Relaxed structures from a DFT study of the etch step *Zr + *OH + HF(g) → *Zr-F + H2O(g) (HF turning OH into H2O) on hydroxylated monoclinic ZrO2(001), with 7.5 bridging OH per nm²

They can include metastable forms and reference structures, such as a clean host or a free molecule. Learned potentials proposed many of the starting structures, and made any amorphous part.

A slab (FH17O72Zr32), relaxed in r2SCAN+rVV10 with the first 36 atoms held:
122
Lattice="10.2553 0 0 0 10.4642 0 0 0 27.5" pbc="T T F"
H 3.344 1.965 6.001
H 8.471 1.965 6.001
H 3.344 7.197 6
H 8.47 7.197 6.002
O 3.894 1.322 6.456
O 9.021 1.323 6.457
O 3.893 6.554 6.456
O 9.021 6.554 6.457
H 0.603 0.282 6.557
H 5.73 0.278 6.562
H 0.602 5.511 6.561
H 5.73 5.51 6.561
O 4.349 3.903 6.783
O 9.478 3.904 6.783
O 4.349 9.136 6.783
O 9.477 9.136 6.783
O 1.222 0.825 7.076
O 6.349 0.824 7.077
O 1.222 6.057 7.077
O 6.349 6.056 7.077
Zr 3.026 5.014 7.702
Zr 8.153 5.014 7.702
Zr 3.026 10.246 7.702
Zr 8.154 10.246 7.702
Zr 5.121 2.435 7.93
Zr 10.249 2.435 7.93
Zr 5.122 7.667 7.93
Zr 10.249 7.667 7.93
O 1.74 3.493 8.247
O 6.868 3.492 8.246
O 1.74 8.725 8.247
O 6.868 8.724 8.246
O 3.649 1.244 9.036
O 8.777 1.244 9.037
O 3.649 6.476 9.036
O 8.777 6.476 9.037
O 4.066 3.924 9.347
O 9.199 3.925 9.338
O 4.069 9.157 9.336
O 9.196 9.156 9.338
O 0.861 1.64 9.844
O 5.99 1.638 9.84
O 0.862 6.87 9.842
O 5.987 6.871 9.846
Zr 2.493 2.802 10.246
Zr 7.624 2.801 10.238
Zr 2.497 8.033 10.238
Zr 7.624 8.031 10.239
Zr 4.758 0.226 10.673
Zr 9.885 0.223 10.674
Zr 4.757 5.458 10.678
Zr 9.893 5.455 10.677
O 1.318 4.283 11.004
O 6.442 4.286 10.988
O 1.31 9.515 10.993
O 6.435 9.51 10.994
O 3.186 1.34 11.632
O 8.317 1.339 11.623
O 3.189 6.573 11.624
O 8.319 6.567 11.63
O 8.793 3.878 11.919
O 3.659 9.115 11.917
O 8.781 9.11 11.921
O 3.658 3.885 11.953
O 0.403 0.931 12.563
O 5.53 0.93 12.556
O 0.41 6.158 12.567
O 5.53 6.161 12.57
Zr 2.102 4.998 12.898
Zr 7.215 4.984 12.875
Zr 2.089 10.226 12.876
Zr 7.219 10.223 12.873
Zr 4.342 2.41 13.325
Zr 9.486 2.43 13.302
Zr 9.459 7.641 13.311
Zr 4.353 7.668 13.303
O 0.901 3.548 13.694
O 6.012 3.531 13.664
O 0.86 8.79 13.681
O 6.001 8.801 13.698
O 2.754 1.296 14.233
O 7.924 1.286 14.211
O 2.796 6.536 14.213
O 7.869 6.519 14.226
O 8.35 3.971 14.493
O 3.203 9.217 14.49
O 8.338 9.205 14.51
O 3.225 3.987 14.594
O 5.1 1.715 15.295
O 10.222 1.77 15.335
O 5.062 7.03 15.347
O 10.179 6.988 15.294
Zr 1.697 2.804 15.64
Zr 6.866 2.754 15.579
Zr 1.695 8.001 15.582
Zr 6.85 8.026 15.635
Zr 3.804 0.209 15.855
Zr 8.947 0.211 15.856
Zr 3.835 5.503 15.899
Zr 8.907 5.451 15.863
O 5.659 4.373 16.312
O 0.498 4.444 16.422
O 0.513 9.65 16.426
O 5.631 9.663 16.447
O 2.307 6.47 16.719
O 7.615 1.309 16.777
O 2.53 1.371 16.804
H 1.125 5.124 16.765
O 7.626 6.591 16.802
H 6.252 10.243 16.925
H 6.153 4.802 17.029
H 1.122 10.155 16.99
O 8.059 3.886 17.077
O 2.948 9.085 17.055
O 8.089 9.148 17.096
O 2.982 3.907 17.27
H 3.489 3.108 17.466
H 8.586 3.254 17.573
H 3.455 8.484 17.607
H 8.613 8.483 17.551
H 3.63 4.88 18.142
F 4.295 5.637 18.25

A slab (FH17O72Zr32), relaxed in r2SCAN+rVV10 with the first 36 atoms held:
122
Lattice="10.2553 0 0 0 10.4642 0 0 0 27.5" pbc="T T F"
H 3.344 1.965 6.001
H 8.471 1.965 6.001
H 3.344 7.197 6
H 8.47 7.197 6.002
O 3.894 1.322 6.456
O 9.021 1.323 6.457
O 3.893 6.554 6.456
O 9.021 6.554 6.457
H 0.603 0.282 6.557
H 5.73 0.278 6.562
H 0.602 5.511 6.561
H 5.73 5.51 6.561
O 4.349 3.903 6.783
O 9.478 3.904 6.783
O 4.349 9.136 6.783
O 9.477 9.136 6.783
O 1.222 0.825 7.076
O 6.349 0.824 7.077
O 1.222 6.057 7.077
O 6.349 6.056 7.077
Zr 3.026 5.014 7.702
Zr 8.153 5.014 7.702
Zr 3.026 10.246 7.702
Zr 8.154 10.246 7.702
Zr 5.121 2.435 7.93
Zr 10.249 2.435 7.93
Zr 5.122 7.667 7.93
Zr 10.249 7.667 7.93
O 1.74 3.493 8.247
O 6.868 3.492 8.246
O 1.74 8.725 8.247
O 6.868 8.724 8.246
O 3.649 1.244 9.036
O 8.777 1.244 9.037
O 3.649 6.476 9.036
O 8.777 6.476 9.037
O 4.068 3.925 9.341
O 9.198 3.925 9.338
O 4.068 9.158 9.339
O 9.197 9.157 9.337
O 0.86 1.639 9.845
O 5.988 1.639 9.845
O 0.861 6.871 9.846
O 5.987 6.871 9.846
Zr 2.495 2.801 10.244
Zr 7.625 2.8 10.239
Zr 2.497 8.033 10.241
Zr 7.624 8.031 10.238
Zr 4.756 0.225 10.676
Zr 9.886 0.222 10.675
Zr 4.756 5.456 10.677
Zr 9.891 5.453 10.676
O 1.318 4.283 11
O 6.439 4.283 10.99
O 1.311 9.513 10.996
O 6.436 9.513 10.994
O 3.185 1.337 11.629
O 8.314 1.335 11.628
O 3.184 6.569 11.632
O 8.318 6.567 11.622
O 3.663 3.879 11.932
O 8.789 3.875 11.917
O 3.658 9.109 11.922
O 8.783 9.109 11.916
O 0.402 0.926 12.565
O 5.524 0.926 12.571
O 0.401 6.153 12.575
O 5.525 6.156 12.57
Zr 2.101 4.994 12.89
Zr 7.219 4.989 12.87
Zr 2.096 10.229 12.876
Zr 7.214 10.224 12.872
Zr 4.355 2.433 13.324
Zr 9.477 2.421 13.308
Zr 4.34 7.654 13.314
Zr 9.468 7.652 13.304
O 0.891 3.543 13.683
O 6.022 3.539 13.686
O 0.869 8.792 13.688
O 6 8.782 13.689
O 2.777 1.309 14.225
O 7.896 1.295 14.221
O 2.763 6.542 14.234
O 7.89 6.524 14.206
O 3.228 4.003 14.528
O 8.349 3.977 14.492
O 3.206 9.23 14.5
O 8.332 9.212 14.491
O 5.079 1.763 15.348
O 10.193 1.765 15.323
O 5.054 7.012 15.338
O 10.175 7.008 15.327
Zr 6.865 2.75 15.614
Zr 1.727 2.758 15.602
Zr 1.693 8.026 15.61
Zr 6.84 8.008 15.603
Zr 8.949 5.426 15.841
Zr 3.802 0.211 15.872
Zr 8.942 0.199 15.851
Zr 3.776 5.49 15.908
O 0.517 4.428 16.42
O 5.731 4.484 16.389
O 0.512 9.673 16.433
O 5.65 9.659 16.422
H 6.4 5.209 16.528
H 1.149 5.109 16.746
O 7.535 6.475 16.745
O 2.374 1.227 16.765
O 7.596 1.277 16.788
O 2.321 6.501 16.771
H 1.149 10.314 16.823
H 6.271 10.248 16.891
O 3.034 3.794 16.994
O 8.136 3.848 17.067
O 2.988 9.071 17.063
O 8.104 9.071 17.057
H 8.719 3.212 17.488
H 3.527 8.441 17.549
H 8.654 8.455 17.546
H 5.249 4.997 17.808
H 2.91 3.744 17.944
F 4.639 5.662 18.184

A slab (FH15O71Zr32), relaxed in r2SCAN+rVV10 with the first 36 atoms held:
119
Lattice="10.2553 0 0 0 10.4642 0 0 0 27.5" pbc="T T F"
H 3.344 1.965 6.001
H 8.471 1.965 6.001
H 3.344 7.197 6
H 8.47 7.197 6.002
O 3.894 1.322 6.456
O 9.021 1.323 6.457
O 3.893 6.554 6.456
O 9.021 6.554 6.457
H 0.603 0.282 6.557
H 5.73 0.278 6.562
H 0.602 5.511 6.561
H 5.73 5.51 6.561
O 4.349 3.903 6.783
O 9.478 3.904 6.783
O 4.349 9.136 6.783
O 9.477 9.136 6.783
O 1.222 0.825 7.076
O 6.349 0.824 7.077
O 1.222 6.057 7.077
O 6.349 6.056 7.077
Zr 3.026 5.014 7.702
Zr 8.153 5.014 7.702
Zr 3.026 10.246 7.702
Zr 8.154 10.246 7.702
Zr 5.121 2.435 7.93
Zr 10.249 2.435 7.93
Zr 5.122 7.667 7.93
Zr 10.249 7.667 7.93
O 1.74 3.493 8.247
O 6.868 3.492 8.246
O 1.74 8.725 8.247
O 6.868 8.724 8.246
O 3.649 1.244 9.036
O 8.777 1.244 9.037
O 3.649 6.476 9.036
O 8.777 6.476 9.037
O 4.067 3.923 9.341
O 9.197 3.924 9.34
O 4.068 9.157 9.34
O 9.197 9.156 9.34
O 0.865 1.632 9.838
O 5.99 1.638 9.843
O 0.866 6.864 9.836
O 5.989 6.87 9.841
Zr 2.495 2.799 10.242
Zr 7.625 2.799 10.241
Zr 2.496 8.031 10.24
Zr 7.623 8.033 10.24
Zr 4.759 0.226 10.675
Zr 9.886 0.225 10.676
Zr 4.759 5.455 10.675
Zr 9.887 5.458 10.674
O 1.305 4.272 11.005
O 6.442 4.281 10.991
O 1.305 9.506 11.002
O 6.439 9.515 10.994
O 3.188 1.339 11.63
O 8.316 1.337 11.631
O 3.189 6.569 11.627
O 8.317 6.569 11.627
O 3.655 3.883 11.93
O 8.791 3.877 11.927
O 3.656 9.114 11.923
O 8.786 9.113 11.926
O 0.414 0.945 12.554
O 5.533 0.935 12.563
O 0.412 6.178 12.554
O 5.536 6.162 12.555
Zr 2.086 4.99 12.882
Zr 7.223 4.995 12.874
Zr 2.092 10.223 12.878
Zr 7.218 10.224 12.877
Zr 4.349 2.425 13.317
Zr 9.481 2.422 13.318
Zr 4.35 7.652 13.307
Zr 9.472 7.655 13.317
O 0.865 3.568 13.712
O 6.001 3.568 13.685
O 0.858 8.823 13.713
O 6.002 8.786 13.678
O 2.761 1.288 14.23
O 7.902 1.296 14.23
O 2.762 6.535 14.219
O 7.891 6.529 14.219
O 3.21 3.982 14.521
O 8.34 3.977 14.511
O 3.23 9.188 14.515
O 8.327 9.214 14.513
O 10.235 1.714 15.339
O 5.082 1.779 15.303
O 5.078 6.986 15.311
O 10.215 6.968 15.294
Zr 1.725 2.792 15.644
Zr 6.833 2.802 15.613
Zr 1.725 7.998 15.598
Zr 6.831 8.021 15.612
Zr 3.795 0.233 15.845
Zr 8.902 0.238 15.864
Zr 3.794 5.464 15.87
Zr 8.93 5.457 15.859
O 0.489 4.412 16.449
O 5.626 4.431 16.433
F 0.344 9.511 16.389
O 5.614 9.668 16.387
O 7.59 1.348 16.791
O 2.569 1.406 16.818
O 2.415 6.536 16.763
O 7.618 6.583 16.788
H 1.11 4.994 16.927
H 6.236 4.976 16.96
O 2.798 9.213 17.043
H 6.207 10.184 16.96
O 2.949 3.944 17.117
O 8.063 3.919 17.094
O 8.032 9.164 17.108
H 3.491 3.268 17.533
H 8.599 3.272 17.56
H 8.551 8.491 17.556
H 2.249 9.639 17.708

A slab (FH15O71Zr32), relaxed in r2SCAN+rVV10 with the first 36 atoms held:
119
Lattice="10.2553 0 0 0 10.4642 0 0 0 27.5" pbc="T T F"
H 3.344 1.965 6.001
H 8.471 1.965 6.001
H 3.344 7.197 6
H 8.47 7.197 6.002
O 3.894 1.322 6.456
O 9.021 1.323 6.457
O 3.893 6.554 6.456
O 9.021 6.554 6.457
H 0.603 0.282 6.557
H 5.73 0.278 6.562
H 0.602 5.511 6.561
H 5.73 5.51 6.561
O 4.349 3.903 6.783
O 9.478 3.904 6.783
O 4.349 9.136 6.783
O 9.477 9.136 6.783
O 1.222 0.825 7.076
O 6.349 0.824 7.077
O 1.222 6.057 7.077
O 6.349 6.056 7.077
Zr 3.026 5.014 7.702
Zr 8.153 5.014 7.702
Zr 3.026 10.246 7.702
Zr 8.154 10.246 7.702
Zr 5.121 2.435 7.93
Zr 10.249 2.435 7.93
Zr 5.122 7.667 7.93
Zr 10.249 7.667 7.93
O 1.74 3.493 8.247
O 6.868 3.492 8.246
O 1.74 8.725 8.247
O 6.868 8.724 8.246
O 3.649 1.244 9.036
O 8.777 1.244 9.037
O 3.649 6.476 9.036
O 8.777 6.476 9.037
O 4.069 3.927 9.342
O 9.197 3.925 9.339
O 4.069 9.156 9.336
O 9.197 9.155 9.337
O 0.861 1.639 9.841
O 5.989 1.642 9.845
O 0.861 6.869 9.844
O 5.984 6.873 9.854
Zr 2.495 2.802 10.239
Zr 7.625 2.803 10.243
Zr 2.496 8.031 10.239
Zr 7.625 8.03 10.239
Zr 4.763 0.222 10.669
Zr 9.887 0.222 10.673
Zr 4.759 5.454 10.685
Zr 9.885 5.454 10.676
O 1.314 4.287 10.995
O 6.441 4.288 10.995
O 1.313 9.511 10.991
O 6.442 9.514 10.989
O 3.19 1.334 11.616
O 8.315 1.335 11.628
O 3.183 6.571 11.641
O 8.316 6.568 11.628
O 3.655 3.875 11.928
O 8.789 3.879 11.922
O 3.665 9.109 11.916
O 8.786 9.107 11.921
O 0.408 0.928 12.55
O 5.525 0.913 12.566
O 5.514 6.145 12.595
O 0.408 6.166 12.568
Zr 2.092 4.997 12.876
Zr 7.223 4.989 12.891
Zr 2.107 10.248 12.866
Zr 7.211 10.211 12.879
Zr 4.348 2.412 13.313
Zr 9.473 2.409 13.307
Zr 9.457 7.646 13.31
Zr 4.343 7.67 13.318
O 0.891 3.547 13.673
O 6.013 3.543 13.682
O 0.869 8.804 13.696
O 6.013 8.754 13.683
O 2.787 1.295 14.202
O 7.883 1.283 14.217
O 7.915 6.513 14.221
O 2.769 6.534 14.266
O 3.232 3.992 14.514
O 8.354 3.96 14.505
O 3.206 9.236 14.487
O 8.338 9.198 14.504
O 10.194 1.739 15.286
O 5.075 1.775 15.333
O 10.225 7.012 15.326
O 5.042 7.01 15.379
Zr 6.858 2.772 15.614
Zr 6.873 7.978 15.637
Zr 1.68 8.077 15.552
Zr 1.62 2.88 15.659
Zr 8.923 0.212 15.849
Zr 3.862 5.408 15.822
Zr 3.772 0.273 15.866
Zr 9.033 5.372 15.88
O 0.518 4.409 16.379
O 5.682 4.484 16.352
O 0.523 9.695 16.407
O 5.624 9.65 16.407
O 2.392 1.331 16.766
O 7.597 1.304 16.785
H 6.317 5.098 16.783
O 7.625 6.512 16.774
H 1.141 10.332 16.825
O 2.353 6.455 16.867
H 6.237 10.228 16.897
F 3.054 3.924 17.032
H 1.665 5.75 16.975
O 2.958 9.06 17.019
O 8.074 3.866 17.092
O 8.096 9.106 17.08
H 8.593 3.218 17.576
H 3.522 8.5 17.556
H 8.623 8.467 17.567

A slab (FH15O71Zr32), relaxed in r2SCAN+rVV10 with the first 36 atoms held:
119
Lattice="10.2553 0 0 0 10.4642 0 0 0 27.5" pbc="T T F"
H 3.344 1.965 6.001
H 8.471 1.965 6.001
H 3.344 7.197 6
H 8.47 7.197 6.002
O 3.894 1.322 6.456
O 9.021 1.323 6.457
O 3.894 6.554 6.456
O 9.021 6.554 6.456
H 0.603 0.282 6.557
H 5.73 0.278 6.562
H 0.602 5.511 6.561
H 5.73 5.51 6.561
O 4.349 3.903 6.783
O 9.478 3.904 6.783
O 4.349 9.136 6.783
O 9.477 9.136 6.783
O 1.222 0.825 7.076
O 6.349 0.824 7.078
O 1.222 6.057 7.077
O 6.349 6.056 7.077
Zr 3.026 5.014 7.702
Zr 8.153 5.014 7.702
Zr 3.026 10.246 7.702
Zr 8.154 10.246 7.702
Zr 5.121 2.435 7.93
Zr 10.249 2.435 7.93
Zr 5.122 7.667 7.93
Zr 10.249 7.667 7.93
O 1.74 3.493 8.247
O 6.868 3.492 8.246
O 1.74 8.725 8.247
O 6.868 8.724 8.246
O 3.649 1.244 9.036
O 8.777 1.244 9.037
O 3.649 6.476 9.036
O 8.777 6.476 9.036
O 4.069 3.925 9.339
O 9.196 3.925 9.34
O 4.068 9.156 9.339
O 9.196 9.157 9.34
O 0.862 1.636 9.844
O 5.99 1.637 9.842
O 0.862 6.869 9.843
O 5.99 6.869 9.843
Zr 2.497 2.799 10.24
Zr 7.623 2.8 10.24
Zr 2.495 8.032 10.241
Zr 7.625 8.031 10.241
Zr 4.76 0.224 10.675
Zr 9.887 0.223 10.676
Zr 4.758 5.456 10.676
Zr 9.886 5.456 10.676
O 1.31 4.279 10.996
O 6.438 4.281 10.997
O 1.309 9.51 11
O 6.439 9.511 10.995
O 3.188 1.335 11.627
O 8.316 1.338 11.627
O 3.188 6.57 11.627
O 8.316 6.569 11.63
O 3.658 3.878 11.923
O 8.786 3.881 11.925
O 3.659 9.113 11.925
O 8.788 9.11 11.926
O 0.402 0.929 12.567
O 5.535 0.931 12.559
O 0.407 6.163 12.564
O 5.531 6.165 12.566
Zr 2.092 4.989 12.876
Zr 7.218 4.992 12.881
Zr 2.09 10.224 12.881
Zr 7.22 10.224 12.877
Zr 4.348 2.418 13.312
Zr 9.471 2.424 13.312
Zr 4.35 7.662 13.311
Zr 9.476 7.652 13.317
O 0.874 3.559 13.691
O 5.999 3.56 13.69
O 0.878 8.784 13.697
O 6.003 8.794 13.692
O 2.764 1.299 14.221
O 7.895 1.293 14.222
O 2.775 6.527 14.222
O 7.898 6.526 14.226
O 3.216 3.976 14.508
O 8.337 3.977 14.51
O 3.212 9.218 14.513
O 8.341 9.209 14.511
O 5.078 1.752 15.316
O 10.204 1.768 15.321
O 5.074 7.002 15.324
O 10.216 6.981 15.332
Zr 1.708 2.779 15.615
Zr 6.837 2.782 15.618
Zr 1.722 8.011 15.618
Zr 6.846 8.021 15.619
Zr 3.816 5.456 15.841
Zr 3.791 0.232 15.872
Zr 8.93 0.223 15.86
Zr 8.929 5.449 15.868
O 5.634 4.437 16.407
O 0.505 9.655 16.42
O 5.624 9.654 16.435
O 0.507 4.422 16.453
O 2.423 1.314 16.772
O 7.603 1.329 16.787
O 2.477 6.527 16.789
O 7.605 6.566 16.79
H 1.138 5.041 16.87
H 6.241 4.974 16.947
H 1.12 10.235 16.907
H 6.237 10.212 16.946
F 2.964 3.892 17.003
O 8.069 3.903 17.091
O 2.947 9.121 17.088
O 8.075 9.141 17.091
H 8.592 3.262 17.578
H 3.498 8.49 17.558
H 8.613 8.496 17.557

A slab (FH15O71Zr32), relaxed in r2SCAN+rVV10 with the first 36 atoms held:
119
Lattice="10.2553 0 0 0 10.4642 0 0 0 27.5" pbc="T T F"
H 3.34 1.96 6
H 8.47 1.96 6
H 3.34 7.2 6
H 8.47 7.2 6
O 3.89 1.32 6.46
O 9.02 1.32 6.46
O 3.89 6.55 6.46
O 9.02 6.55 6.46
H 0.6 0.28 6.56
H 5.73 0.28 6.56
H 0.6 5.51 6.56
H 5.73 5.51 6.56
O 4.35 3.9 6.78
O 9.48 3.9 6.78
O 4.35 9.14 6.78
O 9.48 9.14 6.78
O 1.22 0.83 7.08
O 6.35 0.82 7.08
O 1.22 6.06 7.08
O 6.35 6.06 7.08
Zr 3.03 5.01 7.7
Zr 8.15 5.01 7.7
Zr 3.03 10.25 7.7
Zr 8.15 10.25 7.7
Zr 5.12 2.43 7.93
Zr 10.25 2.44 7.93
Zr 5.12 7.67 7.93
Zr 10.25 7.67 7.93
O 1.74 3.49 8.25
O 6.87 3.49 8.25
O 1.74 8.72 8.25
O 6.87 8.72 8.25
O 3.65 1.24 9.04
O 8.78 1.24 9.04
O 3.65 6.48 9.04
O 8.78 6.48 9.04
O 4.07 3.924 9.336
O 9.195 3.926 9.338
O 4.071 9.157 9.336
O 9.196 9.157 9.338
O 0.862 1.639 9.848
O 5.99 1.636 9.842
O 0.863 6.87 9.848
O 5.991 6.869 9.842
Zr 2.496 2.8 10.243
Zr 7.626 2.797 10.243
Zr 2.498 8.031 10.24
Zr 7.625 8.031 10.24
Zr 4.76 0.222 10.678
Zr 9.887 0.222 10.676
Zr 4.761 5.457 10.675
Zr 9.887 5.457 10.676
O 1.311 4.28 10.999
O 6.44 4.278 10.995
O 1.313 9.513 10.996
O 6.44 9.513 10.998
O 3.189 1.337 11.629
O 8.316 1.335 11.631
O 3.189 6.567 11.63
O 8.316 6.568 11.629
O 3.66 3.88 11.924
O 8.789 3.875 11.925
O 3.661 9.11 11.922
O 8.788 9.111 11.925
O 0.406 0.929 12.567
O 5.533 0.932 12.567
O 0.402 6.159 12.569
O 5.536 6.162 12.559
Zr 2.092 4.993 12.881
Zr 7.223 4.992 12.877
Zr 2.094 10.222 12.876
Zr 7.221 10.224 12.881
Zr 4.352 2.43 13.311
Zr 9.478 2.42 13.317
Zr 4.35 7.651 13.313
Zr 9.473 7.656 13.313
O 0.88 3.551 13.696
O 6.006 3.559 13.691
O 0.877 8.789 13.691
O 6.002 8.789 13.689
O 2.776 1.296 14.223
O 7.899 1.295 14.227
O 2.765 6.532 14.222
O 7.896 6.526 14.223
O 3.214 3.987 14.512
O 8.343 3.979 14.509
O 3.218 9.209 14.507
O 8.34 9.211 14.51
O 5.075 1.771 15.325
O 10.216 1.751 15.334
O 5.079 6.984 15.317
O 10.205 7.001 15.322
Zr 1.724 2.778 15.618
Zr 6.848 2.788 15.619
Zr 1.71 8.01 15.615
Zr 6.839 8.013 15.618
Zr 3.818 0.224 15.841
Zr 8.931 0.216 15.868
Zr 3.793 5.464 15.872
Zr 8.932 5.454 15.86
O 0.508 4.424 16.418
O 5.627 4.423 16.432
O 5.637 9.671 16.405
O 0.51 9.654 16.452
O 2.478 1.294 16.789
O 7.604 1.33 16.79
O 2.422 6.543 16.773
O 7.602 6.557 16.787
H 1.123 5.007 16.902
H 6.241 4.986 16.939
H 6.244 10.215 16.939
H 1.14 10.274 16.869
F 2.966 9.122 17.002
O 2.951 3.887 17.087
O 8.08 3.905 17.088
O 8.073 9.131 17.088
H 3.5 3.255 17.557
H 8.614 3.258 17.555
H 8.595 8.489 17.575

A slab (FH15O71Zr32), relaxed in r2SCAN+rVV10 with the first 36 atoms held:
119
Lattice="10.2553 0 0 0 10.4642 0 0 0 27.5" pbc="T T F"
H 3.34 1.96 6
H 8.47 1.96 6
H 3.34 7.2 6
H 8.47 7.2 6
O 3.89 1.32 6.46
O 9.02 1.32 6.46
O 3.89 6.55 6.46
O 9.02 6.55 6.46
H 0.6 0.28 6.56
H 5.73 0.28 6.56
H 0.6 5.51 6.56
H 5.73 5.51 6.56
O 4.35 3.9 6.78
O 9.48 3.9 6.78
O 4.35 9.14 6.78
O 9.48 9.14 6.78
O 1.22 0.83 7.08
O 6.35 0.82 7.08
O 1.22 6.06 7.08
O 6.35 6.06 7.08
Zr 3.03 5.01 7.7
Zr 8.15 5.01 7.7
Zr 3.03 10.25 7.7
Zr 8.15 10.25 7.7
Zr 5.12 2.43 7.93
Zr 10.25 2.44 7.93
Zr 5.12 7.67 7.93
Zr 10.25 7.67 7.93
O 1.74 3.49 8.25
O 6.87 3.49 8.25
O 1.74 8.72 8.25
O 6.87 8.72 8.25
O 3.65 1.24 9.04
O 8.78 1.24 9.04
O 3.65 6.48 9.04
O 8.78 6.48 9.04
O 4.07 3.924 9.338
O 9.195 3.925 9.338
O 4.072 9.157 9.335
O 9.196 9.157 9.338
O 0.862 1.64 9.847
O 5.992 1.633 9.838
O 0.864 6.869 9.845
O 5.991 6.866 9.843
Zr 2.497 2.799 10.245
Zr 7.625 2.798 10.243
Zr 2.497 8.031 10.24
Zr 7.626 8.03 10.239
Zr 4.761 0.222 10.677
Zr 9.888 0.223 10.675
Zr 4.759 5.456 10.678
Zr 9.887 5.458 10.675
O 1.31 4.277 11
O 6.438 4.277 10.998
O 1.314 9.516 10.992
O 6.439 9.509 10.998
O 3.19 1.335 11.632
O 8.316 1.336 11.63
O 3.189 6.568 11.631
O 8.316 6.566 11.63
O 3.658 3.877 11.929
O 8.788 3.877 11.925
O 3.663 9.111 11.921
O 8.788 9.109 11.923
O 0.407 0.935 12.562
O 5.54 0.937 12.557
O 0.408 6.166 12.559
O 5.535 6.166 12.564
Zr 2.091 4.991 12.879
Zr 7.22 4.991 12.879
Zr 2.094 10.225 12.875
Zr 7.223 10.225 12.875
Zr 4.348 2.415 13.321
Zr 9.483 2.426 13.314
Zr 4.353 7.659 13.312
Zr 9.473 7.651 13.314
O 0.872 3.567 13.7
O 5.997 3.564 13.695
O 0.872 8.791 13.68
O 5.999 8.8 13.696
O 2.762 1.292 14.231
O 7.906 1.295 14.228
O 2.767 6.534 14.225
O 7.891 6.528 14.226
O 3.215 3.981 14.518
O 8.341 3.978 14.51
O 3.209 9.211 14.502
O 8.335 9.216 14.508
O 5.093 1.744 15.309
O 10.227 1.739 15.331
O 5.083 6.998 15.325
O 10.218 6.97 15.309
Zr 1.727 2.792 15.635
Zr 6.838 2.786 15.612
Zr 1.733 7.999 15.588
Zr 6.844 8.026 15.62
Zr 3.786 0.225 15.878
Zr 8.927 0.24 15.854
Zr 3.809 5.457 15.865
Zr 8.929 5.454 15.863
F 0.433 9.574 16.29
O 0.493 4.416 16.447
O 5.632 4.425 16.43
O 5.615 9.648 16.453
O 7.596 1.329 16.787
O 2.556 1.406 16.807
O 2.475 6.566 16.784
O 7.613 6.577 16.794
H 1.109 4.969 16.96
H 6.245 4.969 16.956
H 6.231 10.209 16.956
O 2.948 3.947 17.113
O 8.067 3.907 17.091
O 2.874 9.146 17.069
O 8.094 9.154 17.093
H 3.471 3.272 17.553
H 8.605 3.265 17.562
H 3.389 8.51 17.573
H 8.601 8.484 17.559

A slab (FH15O71Zr32), relaxed in r2SCAN+rVV10 with the first 36 atoms held:
119
Lattice="10.2553 0 0 0 10.4642 0 0 0 27.5" pbc="T T F"
H 3.344 1.965 6.001
H 8.471 1.965 6.001
H 3.344 7.197 6
H 8.47 7.197 6.002
O 3.894 1.322 6.456
O 9.021 1.323 6.457
O 3.893 6.554 6.456
O 9.021 6.554 6.457
H 0.603 0.282 6.557
H 5.73 0.278 6.562
H 0.602 5.511 6.561
H 5.73 5.51 6.561
O 4.349 3.903 6.783
O 9.478 3.904 6.783
O 4.349 9.136 6.783
O 9.477 9.136 6.783
O 1.222 0.825 7.076
O 6.349 0.824 7.077
O 1.222 6.057 7.077
O 6.349 6.056 7.077
Zr 3.026 5.014 7.702
Zr 8.153 5.014 7.702
Zr 3.026 10.246 7.702
Zr 8.154 10.246 7.702
Zr 5.121 2.435 7.93
Zr 10.249 2.435 7.93
Zr 5.122 7.667 7.93
Zr 10.249 7.667 7.93
O 1.74 3.493 8.247
O 6.868 3.492 8.246
O 1.74 8.725 8.247
O 6.868 8.724 8.246
O 3.649 1.244 9.036
O 8.777 1.244 9.037
O 3.649 6.476 9.036
O 8.777 6.476 9.037
O 9.2 3.924 9.34
O 4.069 9.156 9.335
O 9.194 9.153 9.34
O 4.061 3.919 9.364
O 0.863 1.64 9.843
O 6 1.627 9.818
O 0.865 6.87 9.836
O 5.996 6.855 9.832
Zr 7.62 2.802 10.232
Zr 2.498 8.034 10.235
Zr 7.622 8.028 10.24
Zr 2.483 2.807 10.262
Zr 4.755 0.239 10.667
Zr 9.887 0.219 10.67
Zr 4.758 5.461 10.682
Zr 9.908 5.452 10.677
O 1.339 4.299 11.011
O 6.42 4.258 11.013
O 1.305 9.504 10.997
O 6.424 9.504 10.994
O 8.323 1.347 11.617
O 3.189 1.351 11.639
O 3.196 6.58 11.627
O 8.334 6.568 11.627
O 8.783 3.886 11.918
O 3.657 9.134 11.913
O 8.776 9.115 11.927
O 3.661 3.909 12.024
O 0.407 0.929 12.549
O 5.556 0.984 12.517
O 5.565 6.2 12.528
O 0.431 6.165 12.561
Zr 7.212 4.987 12.881
Zr 2.088 10.22 12.879
Zr 7.207 10.22 12.871
Zr 2.118 5.019 12.951
Zr 9.456 2.409 13.273
Zr 9.466 7.632 13.303
Zr 4.362 7.676 13.28
Zr 4.359 2.408 13.355
O 0.895 3.537 13.645
O 5.974 3.601 13.744
O 0.858 8.797 13.697
O 5.997 8.836 13.705
O 2.749 1.292 14.235
O 7.907 1.266 14.205
O 7.895 6.5 14.22
O 2.823 6.575 14.217
O 8.351 3.945 14.505
O 3.213 9.234 14.508
O 8.344 9.177 14.524
O 3.195 3.996 14.776
O 5.149 1.617 15.23
O 5.14 6.986 15.221
O 10.205 1.715 15.263
O 10.216 6.941 15.262
Zr 1.645 2.748 15.545
Zr 6.862 2.741 15.605
Zr 1.712 7.974 15.572
Zr 6.878 8.015 15.638
Zr 3.794 0.236 15.89
Zr 8.938 0.185 15.857
Zr 8.956 5.42 15.867
Zr 3.969 5.605 16.027
O 0.503 9.62 16.427
O 5.504 4.119 16.498
O 0.601 4.394 16.457
O 5.598 9.608 16.461
H 1.219 5.162 16.661
O 2.262 6.398 16.707
O 7.646 1.313 16.786
O 2.616 1.553 16.81
O 7.704 6.594 16.778
H 6.205 10.124 17.018
O 8.072 3.891 17.082
O 2.924 9.083 17.073
O 8.065 9.153 17.125
H 1.062 9.983 17.129
H 5.927 4.512 17.278
H 8.546 3.258 17.627
H 3.447 8.503 17.639
H 8.571 8.477 17.585
F 4.648 6.128 17.806
